Relaxed crystal structures

Pd4O2BrCl3 (Imm2), relaxed in r2SCAN:
{"group": "Imm2", "cell": {"a": 6.392, "b": 6.429, "c": 9.862}, "sites": [["Pd", "4d", 0, 0.2516, 0], ["Pd", "4c", 0.2498, 0, 0.7508], ["O", "2a", 0, 0, 0.8764], ["O", "2b", 0, 0.5, 0.1249], ["Br", "2a", 0, 0, 0.1859], ["Cl", "2b", 0, 0.5, 0.8255], ["Cl", "2b", 0, 0.5, 0.4242], ["Cl", "2a", 0, 0, 0.5774]]}

PdCl2 (P21/c), relaxed in r2SCAN:
{"group": "P2_1/c", "cell": {"a": 5.711, "b": 3.97, "c": 6.452, "beta": 107.45}, "sites": [["Pd", "2a", 0, 0, 0], ["Cl", "4e", 0.2452, 0.2601, 0.3115]]}

Pd6O3BrCl5 (I-4m2), relaxed in r2SCAN:
{"group": "I-4m2", "cell": {"a": 6.397, "c": 29.592}, "sites": [["Pd", "8i", 0.2517, 0, 0.9589], ["Pd", "8i", 0.2496, 0, 0.2916], ["Pd", "8i", 0.25, 0, 0.6248], ["O", "2a", 0, 0, 0], ["O", "4e", 0, 0, 0.3334], ["O", "4f", 0, 0.5, 0.0829], ["O", "2d", 0, 0.5, 0.75], ["Br", "4e", 0, 0, 0.1034], ["Cl", "4e", 0, 0, 0.4328], ["Cl", "4e", 0, 0, 0.7662], ["Cl", "4f", 0, 0.5, 0.9825], ["Cl", "4f", 0, 0.5, 0.3173], ["Cl", "4f", 0, 0.5, 0.651]]}

Pd8O4BrCl7 (Pmm2), relaxed in r2SCAN:
{"group": "Pmm2", "cell": {"a": 6.38, "b": 6.4, "c": 9.865}, "sites": [["Pd", "2g", 0, 0.2519, 0], ["Pd", "2h", 0.5, 0.7497, 0.5023], ["Pd", "2e", 0.2499, 0, 0.7519], ["Pd", "2f", 0.7499, 0.5, 0.2512], ["O", "1a", 0, 0, 0.8768], ["O", "1d", 0.5, 0.5, 0.3769], ["O", "1b", 0, 0.5, 0.1252], ["O", "1c", 0.5, 0, 0.627], ["Br", "1a", 0, 0, 0.1866], ["Cl", "1d", 0.5, 0.5, 0.6754], ["Cl", "1b", 0, 0.5, 0.8239], ["Cl", "1c", 0.5, 0, 0.3301], ["Cl", "1b", 0, 0.5, 0.4249], ["Cl", "1c", 0.5, 0, 0.9255], ["Cl", "1a", 0, 0, 0.5782], ["Cl", "1d", 0.5, 0.5, 0.0777]]}

Pd8O4BrCl7 (P1), relaxed in r2SCAN:
{"group": "P1", "cell": {"a": 6.376, "b": 6.36, "c": 9.917, "alpha": 90.12, "beta": 89.99, "gamma": 89.89}, "sites": [["Pd", "1a", 0, 0.2519, 0], ["Pd", "1a", -0.0001, 0.7485, 0.0007], ["Pd", "1a", 0.5006, 0.7522, 0.5026], ["Pd", "1a", 0.5005, 0.2525, 0.5019], ["Pd", "1a", 0.2512, 0.0013, 0.7529], ["Pd", "1a", 0.7515, 0.001, 0.751], ["Pd", "1a", 0.7497, 0.5012, 0.2505], ["Pd", "1a", 0.2499, 0.501, 0.2523], ["O", "1a", 0.0004, -0.0004, 0.8765], ["O", "1a", 0.5007, 0.5021, 0.3766], ["O", "1a", 0.0001, 0.5003, 0.1259], ["O", "1a", 0.5004, 0.0028, 0.6275], ["Br", "1a", 0.083, 0.0015, 0.18], ["Cl", "1a", 0.4234, 0.5023, 0.6685], ["Cl", "1a", 0.9237, 0.5006, 0.8308], ["Cl", "1a", 0.5802, 0.001, 0.3369], ["Cl", "1a", -0.0022, 0.5391, 0.4223], ["Cl", "1a", 0.5036, 0.9606, 0.9223], ["Cl", "1a", 0.0036, 0.0414, 0.5813], ["Cl", "1a", 0.4984, 0.4621, 0.0807]]}

Pd12O6BrCl11 (C2), relaxed in r2SCAN:
{"group": "C2", "cell": {"a": 8.988, "b": 9.005, "c": 29.761, "beta": 90.07}, "sites": [["Pd", "4c", 0.1242, 0.1245, 0.7918], ["Pd", "4c", 0.1237, 0.8757, 0.709], ["Pd", "4c", 0.124, 0.3742, 0.875], ["Pd", "4c", 0.1235, 0.6266, 0.6253], ["Pd", "4c", 0.1254, 0.3776, 0.5411], ["Pd", "4c", 0.1245, 0.6248, 0.9586], ["Pd", "4c", 0.1259, 0.1259, 0.4584], ["Pd", "4c", 0.1254, 0.875, 0.0418], ["Pd", "4c", 0.126, 0.1241, 0.1246], ["Pd", "4c", 0.1264, 0.8767, 0.3751], ["Pd", "4c", 0.1257, 0.3747, 0.2077], ["Pd", "4c", 0.1258, 0.6259, 0.2914], ["O", "4c", 0.2502, 0.0002, 0.7505], ["O", "2a", 0, 0.7507, 0], ["O", "2b", 0, 0.2509, 0.5], ["O", "4c", 0.001, 0.2485, 0.1664], ["O", "4c", 0.0017, 0.7518, 0.3331], ["O", "4c", 0.2484, 0.4995, 0.9168], ["O", "4c", 0.2489, 0.5021, 0.5831], ["Br", "4c", 0.0356, 0.2888, 0.3983], ["Cl", "4c", 0.0294, 0.72, 0.0979], ["Cl", "4c", 0.0307, 0.2802, 0.0686], ["Cl", "4c", 0.0294, 0.723, 0.4312], ["Cl", "4c", 0.0269, 0.2791, 0.7357], ["Cl", "4c", 0.0322, 0.7168, 0.7647], ["Cl", "4c", 0.2127, 0.0356, 0.6533], ["Cl", "4c", 0.2197, 0.9714, 0.8484], ["Cl", "4c", 0.2198, 0.029, 0.9853], ["Cl", "4c", 0.2177, 0.971, 0.5156], ["Cl", "4c", 0.2239, 0.0275, 0.3183], ["Cl", "4c", 0.2193, 0.9686, 0.181]]}

Pd12O6BrCl11 (P21), relaxed in r2SCAN:
{"group": "P2_1", "cell": {"a": 6.355, "b": 29.761, "c": 6.367, "beta": 89.91}, "sites": [["Pd", "2a", 0.0026, 0, 0.7502], ["Pd", "2a", 0.4994, 0.0003, 0.75], ["Pd", "2a", 0.2504, 0.0842, 0.0009], ["Pd", "2a", 0.2506, 0.0836, 0.5008], ["Pd", "2a", 0.0004, 0.1674, 0.2511], ["Pd", "2a", 0.5, 0.1677, 0.2513], ["Pd", "2a", 0.748, 0.2511, 0.0013], ["Pd", "2a", 0.7477, 0.2506, 0.5013], ["Pd", "2a", -0.0041, 0.3339, 0.7505], ["Pd", "2a", 0.4957, 0.3342, 0.7504], ["Pd", "2a", 0.2472, 0.4175, -0.0003], ["Pd", "2a", 0.2475, 0.417, 0.4994], ["O", "2a", 0.2506, 0.042, 0.751], ["O", "2a", 0.2505, 0.1257, 0.2517], ["O", "2a", 0.7503, 0.2093, 0.2506], ["O", "2a", 0.7456, 0.2924, 0.7505], ["O", "2a", 0.2456, 0.3757, 0.7504], ["O", "2a", 0.2492, 0.4588, 0.2503], ["Br", "2a", 0.7519, 0.0602, 0.8298], ["Cl", "2a", 0.2522, 0.9435, 0.6774], ["Cl", "2a", 0.2938, 0.1408, 0.7492], ["Cl", "2a", 0.2061, 0.0272, 0.2495], ["Cl", "2a", 0.2494, 0.2233, 0.1787], ["Cl", "2a", 0.7494, 0.1123, 0.3271], ["Cl", "2a", 0.6989, 0.3075, 0.2531], ["Cl", "2a", 0.7962, 0.1942, 0.7532], ["Cl", "2a", 0.7466, 0.3899, 0.8205], ["Cl", "2a", 0.2468, 0.2781, 0.681], ["Cl", "2a", 0.2951, 0.4739, 0.7475], ["Cl", "2a", 0.1992, 0.3605, 0.2478]]}
